Relaxed surfaces of Y3Ni2Si2I (P63/mmc)

Miller indices refer to the conventional cell with roughly a = 4.0 Å, c = 24.5 Å. A slab's termination, or an adsorbate's site, needn't be the most stable one. Unless it was free, the lattice is the bulk crystal's, which may come from another functional.

A (0001) slab (2 I, 4 Ni, 4 Si and 6 Y atoms), relaxed in r2SCAN with the first 8 atoms held:
16
Lattice="4.0657 0 0 -2.0328 3.521 0 0 0 36.8644" pbc="T T F"
Ni 2.033 1.174 13.161
Si 0 2.347 13.167
Y 0 0 14.825
I 2.033 1.174 17.23
Y 0 0 19.635
Ni 2.033 1.174 21.298
Si 0 2.347 21.292
Y 0 0 23.222
Y 0 0 7.636
Ni 0 2.347 9.121
Si 2.033 1.174 9.334
Y 0 0 11.241
Si 2.033 1.174 25.129
Ni 0 2.347 25.141
Y 0 0 26.916
I 0 2.347 29.018

A (11-22) slab (12 I, 24 Ni, 24 Si and 36 Y atoms), relaxed in r2SCAN:
96
Lattice="7.042 0 0 0 24.3118 0 0 0 28.5251" pbc="T T F"
Y 0.137 20.308 7.889
Si 2.321 22.216 8.049
Ni 4.584 21.723 8.218
Y 6.819 23.584 8.432
Si 4.647 1.219 8.612
Ni 2.46 0.376 8.723
I 1.148 17.488 8.949
Y 6.99 2.669 8.996
I 2.115 5.16 8.967
Y 3.453 19.834 9.649
Y 0.11 7.707 9.689
Si 4.774 9.239 9.84
Ni 2.465 9.324 10.105
Ni 1.172 21.414 10.056
Si 5.874 21.38 10.09
Y 0.007 11.111 10.387
Si 2.312 13.002 10.485
Si 1.176 0.787 10.63
Y 3.584 23.246 10.552
Ni 5.861 0.845 10.674
Ni 4.623 12.905 10.703
Y 3.462 2.511 10.79
Y 0.003 14.587 10.805
I 5.811 4.875 11.094
I 4.724 17.041 11.128
Y 3.523 7.254 11.492
Y 0.019 19.326 11.682
Ni 5.889 8.859 11.906
Si 1.172 8.88 11.953
Si 2.346 20.972 12.039
Ni 4.697 20.959 12.008
Y 3.543 10.792 12.249
Y 7.029 22.958 12.404
Ni 2.335 0.554 12.642
Ni 1.183 12.732 12.561
Si 5.914 12.726 12.584
Si 4.685 0.648 12.691
Y 3.536 14.367 12.701
Y 0.015 2.206 12.858
I 2.337 4.549 13.224
I 1.191 16.694 13.207
Y 7.012 6.853 13.584
Y 3.571 18.988 13.704
Ni 2.358 8.523 13.868
Si 4.685 8.478 13.868
Ni 1.184 20.63 14.014
Si 5.897 20.637 13.984
Y 0.004 10.455 14.219
Y 3.525 22.613 14.306
Si 2.376 12.431 14.541
Ni 4.705 12.439 14.511
Ni 5.879 0.234 14.657
Si 1.164 0.279 14.658
Y 0.05 14.081 14.821
Y 3.491 1.904 14.941
I 5.858 4.207 15.301
I 4.712 16.374 15.318
Y 3.536 6.551 15.667
Si 1.164 8.109 15.834
Y 0.015 18.701 15.824
Ni 5.856 8.202 15.883
Si 2.393 20.342 15.941
Ni 4.704 20.336 15.964
Y 3.508 10.111 16.121
Y 0.022 22.276 16.276
Ni 1.176 12.11 16.517
Si 5.867 12.096 16.486
Ni 2.368 24.21 16.619
Si 4.693 24.188 16.572
Y 3.54 13.742 16.843
Y 0.003 1.502 17.033
I 2.29 3.881 17.431
I 1.203 16.027 17.397
Y 6.983 6.246 17.735
Y 3.524 18.481 17.72
Ni 1.102 20.163 17.822
Ni 2.34 7.912 17.851
Si 4.697 7.969 17.895
Y 0.063 9.822 17.973
Si 5.833 20.067 18.04
Y 3.528 21.957 18.138
Si 2.353 11.688 18.436
Ni 5.986 23.744 18.42
Ni 4.693 11.655 18.469
Si 1.253 23.83 18.685
Y 3.631 1.05 18.836
Y 6.974 13.234 18.876
Y 3.469 6.088 19.53
I 5.636 3.596 19.558
I 4.669 15.58 19.576
Ni 5.981 8.38 19.802
Si 1.126 7.537 19.913
Y 3.298 9.484 20.093
Ni 1.063 11.345 20.307
Si 5.842 10.852 20.476
Y 3.658 12.76 20.636

A (0001) slab (4 I, 8 Ni, 8 Si and 12 Y atoms), relaxed in r2SCAN:
32
Lattice="4.0657 0 0 0 7.042 0 0 0 39.2695" pbc="T T F"
I 2.033 1.186 7.78
Y 0 0.065 10.033
Y 2.033 3.426 10.084
Ni 0 4.695 11.475
Ni 2.033 1.165 11.715
Si 2.033 5.85 11.711
Si 0 2.355 11.825
Y 2.033 3.552 13.668
Y 0 7.014 13.653
Ni 0 2.353 15.495
Ni 2.033 5.871 15.503
Si 2.033 1.177 15.597
Si 0 4.699 15.621
Y 0 0.017 17.227
Y 2.033 3.514 17.229
I 0 2.353 19.64
I 2.033 5.874 19.629
Y 2.033 3.538 22.042
Y 0 7.035 22.04
Si 2.033 1.178 23.649
Si 0 4.698 23.672
Ni 0 2.35 23.767
Ni 2.033 5.874 23.774
Y 0 0.031 25.601
Y 2.033 3.493 25.616
Si 2.033 5.876 27.445
Si 0 2.329 27.559
Ni 0 4.686 27.554
Ni 2.033 1.174 27.794
Y 2.033 3.586 29.236
Y 0 6.947 29.185
I 0 4.707 31.49

A (10-18) slab (10 I, 20 Ni, 20 Si and 30 Y atoms), relaxed in r2SCAN with the first 26 atoms held:
80
Lattice="4.0657 0 0 0 36.986 0 0 0 25.9486" pbc="T T F"
Y 2.033 2.047 11.143
Y 2.033 20.54 11.143
Si 2.033 17.678 11.402
Ni 2.033 36.167 11.397
I 2.033 23.887 11.453
I 0 4.5 12.214
Si 0 10.708 12.265
Ni 0 29.205 12.27
Y 0 7.846 12.524
Y 0 26.339 12.524
Ni 2.033 15.887 12.918
Si 2.033 34.384 12.923
Ni 2.033 9.818 13.031
Y 2.033 12.852 12.974
Si 2.033 28.307 13.026
Y 2.033 31.345 12.974
Y 0 17.859 13.424
Y 0 36.352 13.424
Si 0 14.997 13.683
I 0 21.205 13.735
Ni 0 33.486 13.679
I 2.033 1.818 14.496
Si 2.033 8.026 14.547
Ni 2.033 26.523 14.552
Y 2.033 5.165 14.806
Y 2.033 23.658 14.806
I 0 10.174 7.591
Si 0 16.151 7.932
Y 0 13.291 8.008
Y 0 32.15 8.016
Y 2.033 0.016 8.369
Ni 2.033 15.162 8.421
Y 2.033 18.153 8.421
Si 2.033 2.95 8.469
Ni 2.033 21.234 8.539
Si 2.033 34.035 8.661
Ni 0 35.171 8.792
Y 0 23.028 8.932
Y 0 4.716 9.037
Ni 0 1.948 9.086
Si 0 20.285 9.103
I 0 26.59 9.104
I 2.033 7.181 9.796
Ni 2.033 31.857 9.84
Si 2.033 13.424 10.021
Y 2.033 10.529 10.153
Y 2.033 28.926 10.208
Ni 0 18.42 10.481
Si 0 36.935 10.468
Si 0 30.909 10.648
Ni 0 12.501 10.739
Y 0 15.499 10.767
Y 0 33.837 10.953
Y 0 28.854 14.996
Y 0 10.206 15.181
Ni 0 13.204 15.209
Si 0 31.781 15.3
Ni 0 7.285 15.467
Si 0 25.756 15.481
Y 2.033 33.764 15.74
Y 2.033 15.176 15.796
Si 2.033 12.28 15.928
Ni 2.033 30.834 16.108
I 2.033 18.524 16.153
Si 0 5.42 16.846
I 0 36.101 16.845
Y 0 20.989 16.912
Ni 0 23.756 16.863
Y 0 2.677 17.017
Ni 0 27.52 17.156
Si 2.033 28.655 17.287
Ni 2.033 4.471 17.41
Y 2.033 7.552 17.527
Ni 2.033 10.543 17.528
Si 2.033 22.755 17.48
Y 2.033 25.688 17.58
Y 0 12.413 17.941
Y 0 30.541 17.933
Si 0 9.554 18.016
I 0 15.53 18.357

A (10-17) slab (10 I, 20 Ni, 20 Si and 30 Y atoms), relaxed in r2SCAN with the first 30 atoms held:
80
Lattice="4.0657 0 0 2.0328 34.3803 0 0 0 27.4725" pbc="T T F"
Ni 4.066 24.783 11.635
I 2.033 13.375 11.688
Y 2.033 16.734 11.776
Y 4.066 21.759 11.893
Y 2.033 26.785 12.01
I 2.033 30.144 12.097
Ni 4.066 18.736 12.15
Si 2.033 23.946 12.458
Ni 2.033 1.125 12.56
Si 4.066 6.336 12.867
Y 4.066 32.662 13.003
Y 4.066 3.307 13.12
Y 2.033 8.332 13.237
Si 4.066 0.279 13.373
Ni 2.033 5.49 13.681
Si 4.066 17.049 13.782
I 4.066 10.851 14.143
Ni 2.033 22.259 14.09
Y 4.066 14.21 14.231
Y 2.033 19.235 14.348
Y 4.066 24.26 14.465
Ni 2.033 16.211 14.605
I 4.066 27.62 14.552
Si 4.066 21.422 14.913
Ni 2.033 32.981 15.014
Si 2.033 3.811 15.322
Y 2.033 30.138 15.458
Y 2.033 0.783 15.575
Y 4.066 5.808 15.692
Si 4.066 32.135 15.828
Y 2.033 3.89 8.147
Y 4.066 8.665 8.094
Si 4.066 11.57 8.134
Y 2.033 13.356 8.555
Ni 2.033 10.583 8.73
Si 4.066 5.803 8.846
Ni 2.033 6.903 8.85
I 4.066 15.964 8.953
Si 4.066 22.149 9.016
Y 4.066 19.332 9.336
Ni 2.033 27.322 9.393
Y 2.033 24.194 9.478
Ni 2.033 21.209 9.606
Y 4.066 29.14 9.635
I 4.066 32.659 9.555
Ni 4.066 3.573 9.955
Si 4.066 26.387 9.953
Si 2.033 8.749 10.283
Y 4.066 0.669 10.522
Si 2.033 2.658 10.784
Ni 4.066 7.652 10.811
Y 4.066 10.734 10.862
Y 2.033 5.539 11.018
Si 2.033 19.565 11.325
Ni 4.066 2.983 16.185
Si 2.033 14.475 16.195
I 2.033 8.304 16.537
Ni 4.066 19.732 16.552
Y 2.033 11.674 16.678
Y 4.066 16.72 16.723
Y 2.033 21.747 17.004
Ni 4.066 13.834 17.203
I 2.033 25.194 17.174
Si 2.033 18.85 17.319
Ni 4.066 30.545 17.551
Si 4.066 1.287 17.792
Y 4.066 27.78 17.816
Y 2.033 32.656 17.886
Y 2.033 3.38 18.143
Si 2.033 29.627 18.229
Ni 2.033 0.593 18.381
Si 4.066 12.056 18.698
Y 4.066 9.325 19.02
Ni 2.033 17.22 19.029
I 4.066 5.792 19.127
Y 2.033 14.232 19.228
Ni 2.033 11.14 19.31
Y 4.066 19.11 19.325
I 4.066 22.254 19.528
Si 4.066 16.257 19.583

A (10-16) slab (8 I, 16 Ni, 16 Si and 24 Y atoms), relaxed in r2SCAN:
64
Lattice="4.0657 0 0 0 31.9506 0 0 0 24.2025" pbc="T T F"
I 0 6.183 7.51
Ni 2.033 0.606 7.816
Y 0 2.428 7.885
Si 0 16.662 7.916
Ni 2.033 11.425 8.028
Si 0 27.458 7.967
Y 2.033 18.518 8.079
Y 2.033 29.5 8.214
Y 2.033 8.647 8.335
I 0 21.185 8.261
Y 0 13.71 8.44
Y 0 24.65 8.375
Ni 2.033 26.543 8.55
Si 0 31.704 8.512
Si 0 10.745 8.628
Ni 2.033 15.798 8.651
I 2.033 3.732 10.211
Ni 0 30.111 10.211
Ni 0 9.13 10.281
Si 2.033 25.024 10.331
Y 2.033 0.331 10.484
Si 2.033 14.333 10.495
Y 0 16.324 10.737
Y 0 6.318 10.857
Y 2.033 11.334 10.853
Y 0 27.242 10.874
Y 2.033 22.214 10.997
Si 2.033 8.327 11.159
Ni 0 24.255 11.186
Ni 0 13.524 11.308
I 2.033 18.94 11.275
Si 2.033 29.538 11.261
I 0 1.371 12.928
Ni 2.033 6.786 12.895
Si 0 22.723 12.942
Si 0 11.983 13.043
Ni 2.033 28.006 13.016
Y 0 30.046 13.206
Y 0 8.976 13.35
Y 2.033 13.992 13.345
Y 2.033 25.019 13.328
Y 2.033 3.987 13.465
Si 0 5.977 13.707
Y 0 19.979 13.719
Ni 2.033 11.18 13.922
Si 0 27.237 13.871
I 0 16.578 13.991
Ni 2.033 22.15 13.992
Ni 0 4.512 15.551
Si 2.033 9.565 15.574
Si 2.033 20.557 15.691
Ni 0 25.718 15.653
Y 2.033 6.6 15.763
Y 2.033 27.61 15.828
Y 0 11.663 15.867
I 2.033 31.076 15.942
Y 0 22.76 15.989
Y 0 1.792 16.124
Ni 0 8.885 16.174
Si 2.033 24.802 16.236
Si 2.033 3.648 16.286
Y 2.033 17.882 16.317
Ni 0 19.705 16.386
I 2.033 14.128 16.692

A (10-10) slab (6 I, 12 Ni, 12 Si and 18 Y atoms), relaxed in r2SCAN:
48
Lattice="4.0657 0 0 0 23.9695 0 0 0 27.0366" pbc="T T F"
Ni 2.033 1.623 7.97
Ni 2.033 10.362 7.97
Si 0 1.626 8.87
Si 0 10.358 8.87
I 0 17.977 8.898
Y 2.033 3.401 9.903
Y 2.033 8.583 9.903
Y 2.033 12.114 10.2
Y 2.033 23.84 10.2
Y 2.033 15.867 10.347
Y 2.033 20.087 10.347
I 0 5.992 10.639
Ni 0 1.814 11.143
Ni 0 10.171 11.143
Si 0 14.157 11.236
Si 0 21.798 11.236
Si 2.033 1.905 12.347
Si 2.033 10.08 12.347
Ni 2.033 14.002 12.375
Ni 2.033 21.952 12.375
I 2.033 17.977 12.701
Y 0 3.631 13.324
Y 0 8.354 13.324
Y 0 0 13.518
Y 0 11.985 13.518
Y 0 15.616 13.713
Y 0 20.338 13.713
I 2.033 5.992 14.336
Ni 2.033 2.017 14.662
Ni 2.033 9.967 14.662
Si 2.033 13.889 14.69
Si 2.033 22.065 14.69
Si 0 2.172 15.801
Si 0 9.813 15.801
Ni 0 13.799 15.894
Ni 0 22.156 15.894
I 0 17.977 16.398
Y 2.033 3.882 16.69
Y 2.033 8.102 16.69
Y 2.033 0.129 16.837
Y 2.033 11.856 16.837
Y 2.033 15.386 17.133
Y 2.033 20.568 17.133
I 0 5.992 18.138
Si 0 13.611 18.167
Si 0 22.343 18.167
Ni 2.033 13.608 19.067
Ni 2.033 22.347 19.067

A (10-17) slab (10 I, 20 Ni, 20 Si and 30 Y atoms), relaxed in r2SCAN with the first 32 atoms held:
80
Lattice="4.0657 0 0 2.0328 34.3803 0 0 0 27.9346" pbc="T T F"
Si 4.066 33.143 11.644
Y 2.033 25.09 11.78
Y 4.066 30.115 11.897
Y 4.066 0.76 12.014
Si 4.066 27.087 12.15
Ni 2.033 32.298 12.458
Si 2.033 9.476 12.56
I 2.033 3.278 12.92
Ni 4.066 14.687 12.867
Y 2.033 6.638 13.008
Y 4.066 11.663 13.125
Y 2.033 16.688 13.242
I 2.033 20.048 13.329
Ni 4.066 8.639 13.382
Si 2.033 13.85 13.69
Ni 4.066 25.408 13.791
Si 2.033 30.619 14.099
Y 4.066 22.566 14.235
Y 2.033 27.591 14.352
Y 4.066 32.616 14.469
Si 2.033 24.563 14.605
Ni 4.066 29.773 14.913
Si 4.066 6.952 15.014
Ni 2.033 12.163 15.322
I 4.066 0.754 15.375
Y 4.066 4.114 15.463
Y 2.033 9.139 15.58
Y 4.066 14.164 15.696
Ni 2.033 6.115 15.837
I 4.066 17.523 15.784
Si 4.066 11.326 16.145
Ni 2.033 22.884 16.246
Si 2.033 14.827 8.03
Y 2.033 11.993 8.053
Y 4.066 16.774 8.187
Ni 4.066 19.79 8.21
I 2.033 25.124 8.346
Ni 4.066 13.757 8.523
Y 2.033 21.592 8.478
Si 2.033 18.874 8.821
Ni 4.066 30.31 9.078
Si 4.066 1.274 9.242
Y 4.066 27.532 9.338
Y 2.033 3.112 9.649
Y 2.033 32.627 9.59
Si 2.033 29.625 9.68
Ni 2.033 0.355 9.919
I 4.066 5.773 10.147
Si 4.066 11.97 10.08
Ni 2.033 16.969 10.183
Y 4.066 9.119 10.581
Ni 2.033 11.018 10.74
Y 2.033 14.105 10.798
Y 4.066 19.193 10.841
I 4.066 22.602 10.932
Si 4.066 16.39 11.252
Ni 2.033 27.93 11.286
Si 4.066 28.102 16.549
Y 2.033 20.058 16.591
Y 4.066 25.056 16.777
Si 4.066 22.016 17.015
Y 2.033 30.138 16.991
Ni 2.033 27.213 17.389
Si 2.033 4.511 17.524
Y 2.033 1.741 17.824
I 4.066 32.637 17.795
Ni 4.066 9.699 17.869
Y 4.066 6.708 17.999
Ni 4.066 3.572 18.066
Y 2.033 11.583 18.135
Si 2.033 8.76 18.456
I 2.033 14.996 18.525
Ni 4.066 20.423 18.73
Y 4.066 17.655 19.004
Si 2.033 25.473 18.96
Y 2.033 22.495 19.093
Si 2.033 19.49 19.373
Y 4.066 27.583 19.366
Ni 4.066 24.81 19.593
I 2.033 29.799 20.318

A (10-13) slab (8 I, 16 Ni, 16 Si and 24 Y atoms), relaxed in r2SCAN with the first 25 atoms held:
64
Lattice="4.0657 0 0 2.0328 26.1937 0 0 0 28.0236" pbc="T T F"
Si 2.033 6.835 12.242
I 4.066 15.504 12.214
Si 2.033 24.173 12.187
Y 2.033 12.83 12.319
Y 4.066 21.934 12.483
Y 4.066 4.845 12.647
Si 4.066 10.84 12.724
I 2.033 2.17 12.751
Si 2.033 19.695 12.779
Ni 2.033 10.361 13.796
Ni 4.066 19.227 13.855
Y 4.066 25.217 13.93
Y 4.066 8.127 14.094
Y 2.033 17.232 14.258
Ni 2.033 23.221 14.333
Ni 2.033 5.894 14.392
I 2.033 14.084 15.436
Si 4.066 22.753 15.409
Si 4.066 5.415 15.464
Y 4.066 11.41 15.541
Y 2.033 20.514 15.705
Y 2.033 3.425 15.869
Si 2.033 9.42 15.946
I 4.066 0.751 15.973
Si 4.066 18.275 16.001
Y 4.066 10.666 8.028
Ni 2.033 25.839 8.143
Ni 2.033 8.622 8.245
Y 2.033 19.761 8.175
I 2.033 16.682 8.739
Si 4.066 8.047 9.019
Si 4.066 25.477 8.973
I 4.066 3.557 9.435
Y 4.066 14.204 9.353
Y 2.033 23.337 9.381
Y 2.033 6.047 9.498
Si 2.033 12.272 9.485
Si 4.066 21.072 9.525
Ni 4.066 11.764 10.571
Ni 2.033 20.576 10.621
Y 4.066 0.462 10.666
Y 2.033 9.494 10.882
Y 4.066 18.572 11.042
Ni 4.066 24.614 11.089
Ni 4.066 7.229 11.163
Ni 4.066 8.974 17.03
Ni 2.033 17.831 17.096
Y 2.033 23.886 17.141
Y 2.033 6.717 17.322
Y 4.066 15.786 17.539
Ni 4.066 21.884 17.571
Ni 4.066 4.566 17.669
Si 2.033 3.977 18.629
Y 2.033 10.069 18.734
I 4.066 12.634 18.728
Si 2.033 21.398 18.669
Y 4.066 19.126 18.8
Y 4.066 2.144 18.909
Si 4.066 8.024 19.117
Si 2.033 16.984 19.216
I 4.066 25.792 19.499
Ni 2.033 7.752 19.987
Y 4.066 22.709 20.016
Ni 4.066 16.627 20.051

A (10-15) slab (8 I, 16 Ni, 16 Si and 24 Y atoms), relaxed in r2SCAN with the first 23 atoms held:
64
Lattice="4.0657 0 0 2.0328 29.74 0 0 0 26.7349" pbc="T T F"
Si 4.066 27.822 11.437
Si 4.066 12.604 11.91
Y 2.033 14.635 11.946
Y 4.066 20.596 11.955
Ni 2.033 22.632 11.994
I 4.066 17.268 12.423
Ni 2.033 7.414 12.467
Y 4.066 9.659 12.66
I 4.066 2.051 12.896
Ni 2.033 11.904 12.853
Ni 4.066 26.427 13.326
Y 2.033 4.684 13.374
Si 4.066 6.714 13.409
Y 2.033 28.463 13.364
Si 2.033 21.237 13.882
Y 4.066 23.487 14.079
Si 2.033 25.737 14.275
Si 2.033 10.52 14.748
Y 4.066 12.551 14.783
Y 2.033 18.512 14.793
Ni 4.066 20.547 14.832
Ni 4.066 5.33 15.305
I 2.033 15.184 15.261
Y 4.066 2.491 7.65
Ni 2.033 0.734 7.788
Si 2.033 25.444 8.408
Y 4.066 27.493 8.433
Si 2.033 29.697 8.582
Si 2.033 14.704 9.128
Y 2.033 22.698 9.133
Ni 4.066 24.599 9.097
Y 4.066 16.581 9.22
I 2.033 19.273 9.269
I 2.033 4.251 9.783
Ni 4.066 9.457 9.892
Ni 4.066 13.901 9.948
Y 2.033 11.78 9.96
Ni 2.033 28.274 10.373
Y 2.033 0.75 10.49
Y 4.066 6.795 10.566
Si 2.033 8.848 10.563
Si 4.066 23.286 11.037
Y 2.033 25.511 11.328
Y 2.033 7.581 15.487
Ni 4.066 9.838 15.746
I 4.066 29.728 15.718
Y 4.066 2.61 16.118
Si 2.033 4.623 16.204
Ni 2.033 24.368 16.216
Y 4.066 26.341 16.314
Si 4.066 19.233 16.753
Y 2.033 21.47 16.86
Si 4.066 23.571 16.961
Y 4.066 16.572 17.534
Ni 2.033 18.404 17.462
Si 4.066 8.409 17.594
Y 2.033 10.534 17.605
Ni 2.033 3.335 18.155
Y 4.066 5.446 18.17
I 4.066 13.071 18.179
Ni 2.033 7.82 18.277
I 2.033 27.789 18.737
Y 2.033 0.625 18.874
Si 4.066 2.528 18.949

A (10-14) slab (8 I, 16 Ni, 16 Si and 24 Y atoms), relaxed in r2SCAN with the first 23 atoms held:
64
Lattice="4.0657 0 0 0 27.8009 0 0 0 27.4429" pbc="T T F"
I 2.033 12.527 11.491
Ni 0 2.729 12.54
Y 2.033 4.982 12.503
Ni 0 7.235 12.466
Si 0 16.624 12.537
Y 2.033 18.882 12.503
Si 0 21.141 12.469
Si 2.033 2.129 13.549
I 2.033 25.238 13.515
Ni 2.033 16.035 13.552
Y 0 0.105 13.721
Y 0 14.006 13.721
Y 2.033 8.075 14.32
Y 2.033 21.975 14.32
Si 0 6.051 14.493
I 0 10.743 14.527
Ni 0 19.946 14.489
Y 0 3.198 15.539
Ni 2.033 5.451 15.501
Y 0 17.099 15.539
Si 2.033 19.357 15.504
Ni 2.033 0.945 15.576
Si 2.033 14.84 15.573
Y 0 17.18 8.004
I 0 14.038 8.121
Y 2.033 25.19 8.25
Y 2.033 11.45 8.414
Si 0 9.593 8.54
Ni 0 23.461 8.592
Ni 2.033 8.887 9.411
Si 2.033 22.747 9.433
Si 2.033 18.386 9.487
Y 0 6.804 9.632
Y 0 20.609 9.563
Ni 2.033 4.477 9.76
I 0 27.122 10.217
Si 0 3.958 10.503
Ni 0 17.733 10.496
Y 2.033 1.917 10.717
Y 2.033 15.695 10.696
Y 0 23.748 11.265
Y 0 9.848 11.375
Ni 2.033 21.593 11.415
Si 2.033 7.844 11.495
Si 0 0.332 16.542
I 0 23.485 16.518
Ni 0 14.305 16.632
Y 2.033 26.126 16.663
Y 2.033 12.233 16.841
Y 0 6.353 17.321
Y 0 20.247 17.446
Si 2.033 4.243 17.526
I 2.033 8.868 17.625
Ni 2.033 18.256 17.583
Ni 0 3.73 18.275
Y 2.033 1.361 18.411
Si 0 17.586 18.398
Y 2.033 15.437 18.495
Si 0 13.209 18.646
Ni 0 27.057 18.616
Ni 2.033 12.771 19.432
Si 2.033 26.343 19.488
Y 0 24.444 19.608
I 2.033 21.875 19.726

A (10-12) slab (8 I, 16 Ni, 16 Si and 24 Y atoms), relaxed in r2SCAN with the first 36 atoms held:
64
Lattice="4.0657 0 0 0 24.9825 0 0 0 31.065" pbc="T T F"
Si 2.033 11.035 12.135
Ni 0 23.52 12.133
Si 0 7.001 12.173
Ni 2.033 19.498 12.175
Y 2.033 5.08 12.832
Y 0 17.571 12.832
I 0 2.441 13.28
Ni 0 10.698 13.26
Si 2.033 23.195 13.261
Y 2.033 8.521 13.843
Y 0 21.013 13.843
Ni 0 6.345 14.427
I 0 14.602 14.406
Si 2.033 18.83 14.425
Y 2.033 11.963 14.855
Y 0 24.454 14.855
Si 0 10.042 15.513
Ni 2.033 22.527 15.512
Si 2.033 6.008 15.552
Ni 0 18.505 15.553
Y 0 4.087 16.21
Y 2.033 16.578 16.21
Ni 2.033 9.705 16.638
Si 0 22.202 16.639
I 2.033 1.449 16.659
Y 0 7.529 17.222
Y 2.033 20.02 17.222
Ni 2.033 5.352 17.805
I 2.033 13.609 17.785
Si 0 17.838 17.804
Y 0 10.971 18.233
Y 2.033 23.462 18.233
Si 0 5.016 18.93
Si 2.033 9.05 18.892
Ni 2.033 17.513 18.932
Ni 0 21.535 18.89
I 0 16.529 7.658
Y 2.033 13.904 8.327
Si 0 12.101 8.867
Ni 2.033 24.346 9.054
Y 2.033 18.291 9.644
Ni 2.033 11.597 9.875
Si 0 24.071 9.908
Y 0 9.596 10.587
Y 2.033 21.979 10.596
Si 0 19.723 10.966
I 2.033 15.523 11.106
Ni 2.033 7.383 11.329
Y 2.033 0.415 11.47
Y 0 12.953 11.577
Y 2.033 3.097 19.488
Y 0 15.635 19.595
Ni 0 8.667 19.736
I 0 0.527 19.959
Si 2.033 21.31 20.099
Y 2.033 6.454 20.478
Y 0 19.054 20.469
Ni 0 4.453 21.189
Si 2.033 16.961 21.157
Y 0 22.742 21.421
Ni 0 16.687 22.011
Si 2.033 3.949 22.198
Y 0 2.146 22.738
I 2.033 24.504 23.407

A (10-14) slab (8 I, 16 Ni, 16 Si and 24 Y atoms), relaxed in r2SCAN with the first 22 atoms held:
64
Lattice="4.0657 0 0 0 27.8009 0 0 0 26.844" pbc="T T F"
Ni 2.033 8.08 11.942
Y 0 10.333 11.904
Ni 2.033 12.586 11.867
Si 2.033 21.975 11.938
Y 0 24.233 11.904
Si 2.033 26.492 11.87
I 0 2.788 12.916
Si 0 7.48 12.95
Ni 0 21.386 12.953
Y 2.033 5.456 13.123
Y 2.033 19.357 13.123
Y 0 13.426 13.721
Y 0 27.326 13.721
Si 2.033 11.402 13.894
I 2.033 16.094 13.928
Ni 2.033 25.297 13.891
Y 2.033 8.549 14.94
Ni 0 10.802 14.902
Y 2.033 22.45 14.94
Si 0 24.708 14.906
Ni 0 6.296 14.977
Si 0 20.191 14.974
Y 0 2.729 7.637
I 2.033 19.49 7.708
Y 0 16.919 7.84
Ni 2.033 0.998 7.964
Si 2.033 15.022 7.959
Si 0 0.306 8.83
Ni 0 14.294 8.827
Y 2.033 25.901 8.897
Y 2.033 12.204 9.022
Si 0 23.844 9.053
Ni 0 9.854 9.17
I 2.033 4.677 9.593
Si 2.033 9.334 9.91
Ni 2.033 23.119 9.872
Y 0 21.152 9.99
Y 0 7.282 10.114
Y 2.033 1.261 10.659
Y 2.033 15.216 10.786
Ni 0 26.873 10.758
Si 0 13.205 10.901
I 0 17.86 10.914
I 2.033 1.022 15.93
Si 2.033 5.677 15.944
Y 0 3.666 16.058
Ni 2.033 19.81 16.086
Y 0 17.622 16.185
Y 2.033 11.6 16.73
Si 0 9.548 16.934
Y 2.033 25.532 16.854
Ni 0 23.564 16.972
I 0 14.205 17.251
Ni 2.033 9.028 17.674
Y 0 6.679 17.822
Si 2.033 22.839 17.791
Y 0 20.782 17.947
Ni 2.033 4.588 18.017
Si 2.033 18.576 18.014
Si 0 3.86 18.885
Ni 0 17.884 18.88
Y 2.033 1.963 19.004
I 0 27.193 19.136
Y 2.033 16.154 19.207

A (11-23) slab (12 I, 24 Ni, 24 Si and 36 Y atoms), relaxed in r2SCAN with the first 37 atoms held:
96
Lattice="7.042 0 0 3.521 24.7331 0 0 0 27.9044" pbc="T T F"
I 2.347 3.802 11.982
Si 5.868 11.981 11.965
Ni 8.216 11.975 11.964
Ni 4.695 20.363 12
Si 9.389 20.357 11.999
Y 3.521 13.587 12.374
Y 7.042 22.227 12.475
Y 7.042 6.133 12.575
Ni 9.389 24.091 12.949
Ni 2.347 7.746 12.985
Si 4.695 7.739 12.984
I 8.216 15.918 12.967
Si 4.695 24.097 12.951
Y 3.521 0.97 13.359
Y 7.042 9.61 13.46
Y 3.521 18.249 13.56
Si 2.347 11.48 13.936
Ni 4.695 11.474 13.934
I 5.868 3.301 13.952
Si 5.868 19.855 13.969
Ni 8.216 19.861 13.97
Y 7.042 13.086 14.344
Y 3.521 21.726 14.445
Y 3.521 5.632 14.545
I 4.695 15.417 14.937
Ni 5.868 23.59 14.919
Si 8.216 23.596 14.921
Si 1.174 7.238 14.954
Ni 5.868 7.244 14.955
Y 7.042 0.469 15.329
Y 3.521 9.108 15.43
Y 7.042 17.748 15.53
I 2.347 2.8 15.922
Si 5.868 10.979 15.906
Ni 8.216 10.973 15.904
Ni 4.695 19.36 15.941
Si 9.389 19.354 15.939
Y 7.081 19.804 7.81
Si 9.362 21.411 8.027
Ni 4.601 21.213 8.243
Y 7.022 23.156 8.701
Y 7.02 7.264 8.755
I 8.114 16.952 8.795
Si 1.249 0.401 8.971
Si 4.726 8.827 9.009
Ni 5.983 0.159 9.16
Ni 2.435 8.667 9.215
Y 3.626 1.795 9.439
Y 3.455 19.234 9.616
I 5.776 4.334 9.658
Y 7.072 10.599 9.67
Si 2.295 12.541 9.972
Ni 4.589 12.338 10.139
Si 5.868 20.822 10.089
Ni 8.203 20.83 10.059
Y 7.005 14.031 10.412
Y 3.54 22.719 10.516
Y 3.58 6.672 10.584
I 4.681 16.424 10.928
Ni 5.886 8.232 11.038
Ni 5.896 24.578 11.004
Si 8.225 24.558 11.03
Si 1.176 8.237 11.062
Y 7.07 1.478 11.315
Y 3.516 10.13 11.493
Y 7.05 18.689 11.59
Y 3.526 12.64 16.323
Y 7.06 21.231 16.427
Y 7.048 5.103 16.583
Si 4.721 23.108 16.836
Ni 2.36 6.737 16.889
Si 4.673 6.717 16.892
Ni 9.433 23.118 16.857
I 8.201 14.907 16.976
Y 7.039 8.598 17.395
Y 7.086 24.726 17.416
Y 3.491 17.316 17.5
Si 2.341 10.496 17.815
Ni 4.676 10.497 17.842
Ni 8.114 18.975 17.76
I 5.885 2.295 17.949
Si 5.82 18.824 17.938
Y 3.558 20.767 18.236
Y 6.975 12.095 18.291
Y 3.505 4.655 18.482
Ni 6.028 22.562 18.643
Ni 5.967 6.377 18.731
Si 1.235 6.234 18.913
Si 8.346 22.6 18.895
I 4.584 14.37 19.11
Y 3.657 24.187 19.15
Y 3.51 8.14 19.198
Ni 8.111 10.098 19.656
I 2.375 1.748 19.879
Si 5.826 9.935 19.875
Y 3.538 11.514 20.101
